Crystal record: NbTlAlAs2 (P-4m2)

NbTlAlAs2 was built from TiTlAlAs2 (P-4m2; itself a randomly generated crystal) by replacing Ti by Nb.

Method
Quantum ESPRESSO relaxed the cell in PBEsol, with GBRV 1.5 ultrasoft PBEsol pseudopotentials, cutoffs of 45 Ry for the orbitals and 360 Ry for the density, and Gaussian smearing of 0.1 eV. A copy was also relaxed with the machine-learned potential PET-OMat-S and PBE (GPAW).

Computing times, on virtual CPUs of a shared server
Method | k-points | One run
PBEsol (Quantum ESPRESSO) | 9×9×5 | 94 s on 2 CPUs
PBE (GPAW) | 9×9×5 | not given
PET-OMat-S | n/a | under 1 s on 1 CPU
One run is the wall time to compute the 5-atom cell from scratch, at fixed geometry with those k-points, plus any analysis of its bands, orbitals and charges, which differs between methods.

A machine-learned potential finds that this structure, once disturbed, distorts and gains at least 35 meV per atom. The density of states is a broadened average over interpolated bands, and can be 20% or more from the value at the Fermi level itself.

Structure
The crystal is tetragonal (P-4m2). Its primitive cell in fractional coordinates:
a, b, c = 3.83, 3.83, 8 Å; α, β, γ = 90°, 90°, 90°
Al 0 0 0
Nb 0.5 0.5 0
As 0.5 0 0.225
As 0 0.5 0.775
Tl 0 0 0.5

Properties
Method | Formation energy (eV/atom) | Volume per atom (Å³) | Density of states at E_F (states/eV per atom)
PBEsol | −0.051 | 23.47 | 0.44
PET-OMat-S | −0.072 | 25.60 | n/a
PBE | −0.081 | 25.07 | 0.52

It has no band gap in PBEsol, and the states at the Fermi level are mainly Nb d and As p.

Stability
At 0 K, PET-OMat-S finds almost no stiffness against one strain.